Relaxed structures from a DFT study of the Hf vacancy at the I2 stacking fault on (0001) in Hf (P63/mmc)

They can include metastable forms and reference structures, such as a clean host or a free molecule. Learned potentials proposed many of the starting structures, and made any amorphous part.

A guest at one site (Hf119), relaxed in r2SCAN:
119
Lattice="9.5955 -5.54 0 0 11.08 0 -1.5993 -0.9233 25.3368" pbc="T T T"
Hf 6.394 -3.691 2.478
Hf 1.592 -0.918 2.473
Hf 4.798 -0.926 2.486
Hf 8 -0.922 2.486
Hf 0.001 1.838 2.473
Hf 3.204 1.85 2.477
Hf 6.396 1.849 2.486
Hf 1.597 4.618 2.486
Hf 4.8 4.614 2.486
Hf 8.005 4.622 2.474
Hf 0.001 7.383 2.478
Hf 3.202 7.39 2.486
Hf 4.799 -2.772 5.006
Hf 8.004 -2.775 5.002
Hf 3.19 -0.004 5.003
Hf 6.397 -0.001 5.006
Hf 1.591 2.765 5.003
Hf 4.795 2.768 5.006
Hf 7.996 2.78 5.002
Hf -0.001 5.542 5.006
Hf 3.198 5.541 5.006
Hf 6.406 5.535 5.002
Hf 1.599 8.319 5.002
Hf -0.002 -0.001 5.071
Hf 6.403 -3.695 7.523
Hf 1.601 -0.924 7.51
Hf 4.793 -0.914 7.543
Hf 7.993 -0.933 7.543
Hf 0 1.849 7.51
Hf 3.195 1.844 7.523
Hf 6.409 1.848 7.543
Hf 1.605 4.608 7.543
Hf 4.805 4.626 7.543
Hf 7.996 4.616 7.513
Hf 0.001 7.393 7.523
Hf 3.189 7.388 7.543
Hf 4.809 -2.778 10.071
Hf 7.971 -2.729 10.069
Hf 3.243 -0.001 10.07
Hf 6.396 -0.001 10.077
Hf 7.972 2.73 10.069
Hf 1.621 2.809 10.07
Hf 4.784 2.762 10.071
Hf 3.197 5.54 10.077
Hf 6.35 5.54 10.069
Hf -0.001 5.553 10.071
Hf 1.622 8.268 10.069
Hf 3.22 -1.858 12.637
Hf 6.418 -1.862 12.628
Hf 4.774 0.913 12.628
Hf 8 0.95 12.628
Hf 0.001 3.718 12.637
Hf 3.178 3.678 12.628
Hf 6.376 3.681 12.637
Hf 1.597 6.489 12.628
Hf 4.823 6.453 12.628
Hf 7.971 -4.603 12.662
Hf 1.625 0.938 12.659
Hf 0 9.205 12.662
Hf 1.595 -0.921 15.141
Hf 0 1.842 15.141
Hf 7.997 4.617 15.141
Hf 6.403 -3.697 15.167
Hf 4.798 -0.922 15.18
Hf 7.994 -0.924 15.18
Hf 3.19 1.842 15.167
Hf 6.397 1.845 15.179
Hf 1.6 4.616 15.18
Hf 4.796 4.617 15.179
Hf 0 7.394 15.167
Hf 3.197 7.385 15.18
Hf 8 -4.618 17.719
Hf 3.194 -1.843 17.709
Hf 6.395 -1.846 17.712
Hf 1.597 0.922 17.717
Hf 4.801 0.926 17.712
Hf 7.997 0.921 17.711
Hf 0.001 3.687 17.709
Hf 3.202 3.695 17.712
Hf 6.404 3.697 17.711
Hf 1.599 6.461 17.712
Hf 4.797 6.465 17.711
Hf 0.001 9.238 17.719
Hf 6.396 -3.693 20.232
Hf 1.598 -0.923 20.23
Hf 4.797 -0.924 20.233
Hf 7.995 -0.925 20.232
Hf 0 1.846 20.23
Hf 3.197 1.846 20.231
Hf 6.396 1.847 20.232
Hf 1.598 4.616 20.233
Hf 4.797 4.616 20.232
Hf 7.996 4.616 20.231
Hf -0.001 7.386 20.232
Hf 3.197 7.387 20.232
Hf 7.996 -4.614 22.765
Hf 3.2 -1.845 22.765
Hf 6.396 -1.846 22.765
Hf 1.6 0.924 22.764
Hf 4.799 0.923 22.765
Hf 7.997 0.924 22.763
Hf 0.002 3.694 22.765
Hf 3.199 3.695 22.765
Hf 6.397 3.693 22.765
Hf 1.599 6.463 22.765
Hf 4.799 6.463 22.763
Hf 0.002 9.232 22.765
Hf 6.395 -3.693 25.289
Hf 1.6 -0.923 25.289
Hf 4.798 -0.924 25.291
Hf 7.995 -0.925 25.283
Hf 0.001 1.847 25.289
Hf 3.199 1.847 25.284
Hf 6.396 1.846 25.289
Hf 1.599 4.617 25.291
Hf 4.797 4.616 25.289
Hf 7.995 4.616 25.29
Hf -0.001 7.385 25.289
Hf 3.197 7.387 25.283

A guest at one site (Hf119), relaxed in r2SCAN:
119
Lattice="9.5955 -5.54 0 0 11.08 0 -1.5993 -0.9233 25.3368" pbc="T T T"
Hf 6.398 -3.693 2.49
Hf 1.613 -0.916 2.487
Hf 4.786 -0.916 2.487
Hf 7.994 -0.921 2.492
Hf 0.013 1.855 2.487
Hf 6.387 1.855 2.487
Hf 1.6 4.603 2.487
Hf 4.8 4.604 2.487
Hf 8.001 4.62 2.492
Hf 0.001 7.387 2.49
Hf 3.2 7.384 2.492
Hf 3.199 1.847 2.576
Hf 4.804 -2.754 5.003
Hf 8.007 -2.785 5.003
Hf 0.001 0.001 4.992
Hf 3.198 -0.002 5.034
Hf 6.394 0.001 4.992
Hf 1.597 2.77 5.034
Hf 4.797 2.769 5.035
Hf 7.984 2.755 5.003
Hf 0.017 5.538 5.003
Hf 3.198 5.537 4.992
Hf 6.378 5.537 5.003
Hf 1.592 8.326 5.003
Hf 6.398 -3.693 7.532
Hf 1.55 -0.913 7.529
Hf 4.85 -0.914 7.528
Hf 8.02 -0.936 7.529
Hf -0.016 1.799 7.529
Hf 6.414 1.798 7.528
Hf 7.975 4.604 7.529
Hf 1.633 4.657 7.528
Hf 4.764 4.656 7.528
Hf 0.001 7.387 7.532
Hf 3.2 7.413 7.529
Hf 3.198 -0.033 10.034
Hf 1.57 2.786 10.034
Hf 4.825 2.786 10.034
Hf 4.801 -2.756 10.072
Hf 8.006 -2.781 10.071
Hf -0.021 -0.012 10.073
Hf 6.417 -0.013 10.074
Hf 7.984 2.759 10.071
Hf 0.014 5.536 10.072
Hf 6.382 5.535 10.071
Hf 3.197 5.564 10.074
Hf 1.595 8.324 10.071
Hf 7.993 -4.615 12.637
Hf 3.198 -1.828 12.604
Hf 6.397 -1.85 12.638
Hf 1.608 0.929 12.585
Hf 4.789 0.928 12.586
Hf 7.999 0.925 12.638
Hf 0.016 3.684 12.604
Hf 3.198 3.683 12.586
Hf 6.381 3.684 12.605
Hf 1.596 6.465 12.638
Hf 4.801 6.465 12.638
Hf -0.001 9.23 12.637
Hf 6.396 -3.694 15.186
Hf 1.599 -0.918 15.166
Hf 4.796 -0.919 15.166
Hf 8.001 -0.927 15.177
Hf 0.004 1.844 15.166
Hf 3.198 1.846 15.152
Hf 6.391 1.844 15.167
Hf 1.602 4.613 15.166
Hf 4.792 4.613 15.167
Hf 7.989 4.612 15.177
Hf -0.001 7.386 15.186
Hf 3.198 7.393 15.177
Hf 8 -4.616 17.713
Hf 3.199 -1.846 17.709
Hf 6.396 -1.844 17.714
Hf 1.601 0.924 17.707
Hf 4.798 0.925 17.707
Hf 7.995 0.924 17.714
Hf 0.001 3.693 17.709
Hf 3.2 3.692 17.707
Hf 6.398 3.694 17.709
Hf 1.601 6.462 17.714
Hf 4.797 6.462 17.714
Hf 0.002 9.236 17.713
Hf 6.397 -3.695 20.238
Hf 1.599 -0.923 20.235
Hf 4.796 -0.922 20.233
Hf 7.998 -0.924 20.237
Hf 0 1.846 20.235
Hf 3.199 1.847 20.234
Hf 6.395 1.844 20.235
Hf 1.599 4.615 20.233
Hf 4.795 4.616 20.235
Hf 7.996 4.616 20.236
Hf -0.001 7.387 20.238
Hf 3.199 7.388 20.237
Hf 7.999 -4.615 22.771
Hf 3.198 -1.845 22.771
Hf 6.397 -1.846 22.766
Hf 1.601 0.924 22.773
Hf 4.798 0.925 22.771
Hf 7.997 0.924 22.773
Hf 0.001 3.692 22.771
Hf 3.2 3.692 22.771
Hf 6.399 3.695 22.766
Hf 1.6 6.463 22.766
Hf 4.799 6.463 22.773
Hf 0.003 9.235 22.771
Hf 6.398 -3.69 25.294
Hf 1.599 -0.911 25.298
Hf 4.801 -0.926 25.291
Hf 7.994 -0.926 25.294
Hf 0.011 1.84 25.298
Hf 3.187 1.84 25.299
Hf 6.395 1.85 25.294
Hf 1.599 4.621 25.291
Hf 4.8 4.613 25.294
Hf 7.992 4.614 25.292
Hf 0.003 7.386 25.294
Hf 3.195 7.386 25.294

A guest at one site (Hf119), relaxed in r2SCAN:
119
Lattice="9.5955 -5.54 0 0 11.08 0 -1.5993 -0.9233 25.3368" pbc="T T T"
Hf 6.398 -3.693 2.475
Hf 1.566 -0.902 2.476
Hf 4.834 -0.902 2.476
Hf 8.005 -0.927 2.474
Hf 0.002 1.807 2.476
Hf 6.397 1.806 2.476
Hf 1.636 4.637 2.476
Hf 4.762 4.637 2.476
Hf 7.989 4.612 2.475
Hf 0.001 7.387 2.475
Hf 3.2 7.396 2.474
Hf 4.8 -2.754 4.983
Hf 8.008 -2.781 4.983
Hf 0.003 0.002 4.998
Hf 3.198 0.002 4.952
Hf 6.393 0.001 4.997
Hf 1.601 2.769 4.952
Hf 4.795 2.768 4.951
Hf 7.983 2.758 4.983
Hf 0.015 5.534 4.983
Hf 3.197 5.536 4.997
Hf 6.38 5.534 4.983
Hf 1.595 8.325 4.983
Hf 3.199 1.847 7.422
Hf 6.398 -3.693 7.512
Hf 1.61 -0.917 7.515
Hf 4.788 -0.918 7.516
Hf 7.992 -0.92 7.516
Hf 0.011 1.853 7.515
Hf 6.388 1.853 7.516
Hf 1.599 4.605 7.516
Hf 4.799 4.606 7.516
Hf 8.001 4.619 7.515
Hf 0.001 7.387 7.512
Hf 3.199 7.382 7.516
Hf 4.798 -2.771 10.061
Hf 7.994 -2.77 10.061
Hf -0.004 -0.003 10.066
Hf 3.198 0.007 10.056
Hf 6.402 -0.003 10.065
Hf 1.605 2.766 10.056
Hf 4.791 2.766 10.055
Hf 7.997 2.77 10.061
Hf -0.001 5.541 10.061
Hf 3.198 5.546 10.065
Hf 6.397 5.541 10.061
Hf 1.598 8.308 10.061
Hf 7.996 -4.617 12.634
Hf 3.198 -1.844 12.631
Hf 6.397 -1.846 12.634
Hf 1.6 0.924 12.631
Hf 4.798 0.923 12.63
Hf 7.997 0.923 12.635
Hf 0.002 3.691 12.631
Hf 3.199 3.693 12.63
Hf 6.395 3.692 12.631
Hf 1.6 6.463 12.634
Hf 4.798 6.464 12.635
Hf -0.001 9.234 12.634
Hf 6.396 -3.695 15.184
Hf 1.598 -0.925 15.183
Hf 4.795 -0.923 15.18
Hf 7.997 -0.924 15.184
Hf -0.002 1.847 15.183
Hf 3.199 1.847 15.181
Hf 6.396 1.844 15.182
Hf 1.598 4.614 15.18
Hf 4.795 4.617 15.182
Hf 7.995 4.616 15.182
Hf -0.002 7.387 15.184
Hf 3.199 7.388 15.184
Hf 7.998 -4.616 17.726
Hf 3.198 -1.846 17.726
Hf 6.397 -1.846 17.721
Hf 1.601 0.924 17.728
Hf 4.799 0.925 17.725
Hf 7.997 0.924 17.727
Hf 0 3.693 17.726
Hf 3.2 3.693 17.725
Hf 6.398 3.694 17.72
Hf 1.6 6.463 17.721
Hf 4.799 6.463 17.727
Hf 0.001 9.234 17.726
Hf 6.397 -3.69 20.248
Hf 4.801 -0.926 20.244
Hf 7.993 -0.926 20.248
Hf 6.396 1.85 20.248
Hf 1.598 4.621 20.244
Hf 4.8 4.614 20.248
Hf 7.991 4.614 20.245
Hf 0.003 7.385 20.248
Hf 3.194 7.385 20.248
Hf 1.599 -0.912 20.252
Hf 0.01 1.84 20.252
Hf 3.188 1.84 20.252
Hf 8.009 -4.608 22.776
Hf 3.187 -1.84 22.775
Hf 6.394 -1.844 22.782
Hf 4.788 0.932 22.776
Hf 7.998 0.924 22.781
Hf 0 3.68 22.775
Hf 3.201 3.68 22.776
Hf 6.402 3.696 22.782
Hf 1.6 6.46 22.782
Hf 4.799 6.464 22.781
Hf 0.013 9.24 22.776
Hf 1.6 0.924 22.866
Hf 3.204 -3.674 25.294
Hf 6.411 -3.708 25.294
Hf -1.594 -0.92 25.281
Hf 1.598 -0.922 25.323
Hf 4.791 -0.92 25.281
Hf 0.001 1.845 25.323
Hf 3.196 1.845 25.324
Hf 6.382 1.832 25.294
Hf -1.58 4.611 25.294
Hf 1.599 4.609 25.281
Hf 4.777 4.611 25.294
Hf -0.006 7.407 25.294

A guest at one site (Hf119), relaxed in r2SCAN:
119
Lattice="9.5955 -5.54 0 0 11.08 0 -1.5993 -0.9233 25.3368" pbc="T T T"
Hf 1.599 -0.922 2.435
Hf 0.001 1.846 2.435
Hf 7.999 4.618 2.434
Hf 6.404 -3.696 2.478
Hf 4.785 -0.91 2.465
Hf 7.992 -0.941 2.465
Hf 3.194 1.844 2.477
Hf 6.416 1.852 2.465
Hf 1.604 4.599 2.465
Hf 4.812 4.631 2.465
Hf 0.001 7.394 2.478
Hf 3.181 7.392 2.465
Hf 0 0 4.89
Hf 4.801 -2.773 4.977
Hf 8.007 -2.776 4.982
Hf 3.187 -0.007 4.981
Hf 6.396 -0.001 4.978
Hf 1.587 2.764 4.981
Hf 4.793 2.767 4.977
Hf 7.994 2.782 4.981
Hf -0.001 5.544 4.977
Hf 3.197 5.539 4.978
Hf 6.406 5.532 4.981
Hf 1.599 8.322 4.982
Hf 6.394 -3.69 7.521
Hf 1.591 -0.917 7.513
Hf 4.799 -0.927 7.517
Hf 8.001 -0.921 7.518
Hf 0.001 1.836 7.513
Hf 6.395 1.849 7.518
Hf 3.204 1.85 7.521
Hf 1.597 4.619 7.517
Hf 4.799 4.613 7.518
Hf 8.007 4.623 7.512
Hf 0.001 7.382 7.521
Hf 3.203 7.389 7.518
Hf 4.799 -2.771 10.071
Hf 7.996 -2.77 10.066
Hf -0.001 0 10.06
Hf 3.198 0 10.066
Hf 6.396 -0.001 10.066
Hf 1.599 2.77 10.066
Hf 4.795 2.769 10.071
Hf 7.996 2.769 10.066
Hf 0 5.542 10.071
Hf 3.198 5.54 10.066
Hf 6.396 5.54 10.066
Hf 1.599 8.31 10.066
Hf 7.996 -4.617 12.638
Hf 3.199 -1.847 12.639
Hf 6.397 -1.846 12.639
Hf 1.599 0.923 12.636
Hf 4.798 0.922 12.639
Hf 7.996 0.924 12.637
Hf 0.001 3.694 12.639
Hf 3.198 3.694 12.639
Hf 6.397 3.693 12.64
Hf 1.599 6.463 12.639
Hf 4.799 6.463 12.637
Hf 0 9.233 12.638
Hf 6.397 -3.695 15.189
Hf 1.597 -0.924 15.189
Hf 4.797 -0.924 15.192
Hf 7.995 -0.922 15.186
Hf -0.002 1.845 15.189
Hf 3.196 1.845 15.186
Hf 6.395 1.846 15.19
Hf 1.598 4.616 15.192
Hf 4.797 4.615 15.19
Hf 7.995 4.616 15.193
Hf -0.002 7.387 15.189
Hf 3.199 7.385 15.186
Hf 7.997 -4.629 17.736
Hf 3.198 -1.85 17.73
Hf 6.401 -1.846 17.73
Hf 1.604 0.926 17.726
Hf 4.796 0.926 17.73
Hf 7.997 0.919 17.726
Hf -0.003 3.695 17.73
Hf 3.2 3.69 17.73
Hf 6.408 3.7 17.736
Hf 1.602 6.466 17.73
Hf 4.794 6.466 17.726
Hf -0.01 9.24 17.736
Hf 6.408 -3.7 20.247
Hf 1.588 -0.93 20.248
Hf -0.012 1.84 20.248
Hf 6.396 1.86 20.247
Hf 4.809 4.609 20.247
Hf 0 7.4 20.247
Hf 4.798 -0.924 20.252
Hf 7.996 -0.919 20.253
Hf 3.194 1.844 20.253
Hf 1.599 4.617 20.252
Hf 7.996 4.616 20.341
Hf 3.202 7.384 20.253
Hf 7.996 -4.619 22.806
Hf 6.393 -1.866 22.774
Hf 3.185 -1.833 22.775
Hf 1.594 0.92 22.761
Hf 4.818 0.929 22.775
Hf 7.997 0.931 22.76
Hf 0.006 3.675 22.775
Hf 3.214 3.708 22.775
Hf 6.401 3.696 22.807
Hf 1.581 6.469 22.774
Hf 4.805 6.461 22.76
Hf -0.002 9.235 22.806
Hf 6.363 -3.715 25.284
Hf 1.596 -0.884 25.283
Hf 4.797 -0.924 25.284
Hf 7.996 -0.932 25.283
Hf 0.032 1.825 25.283
Hf 6.432 1.829 25.283
Hf 3.206 1.851 25.283
Hf 1.599 4.616 25.284
Hf 4.8 4.656 25.283
Hf -0.036 7.368 25.284
Hf 3.19 7.39 25.283
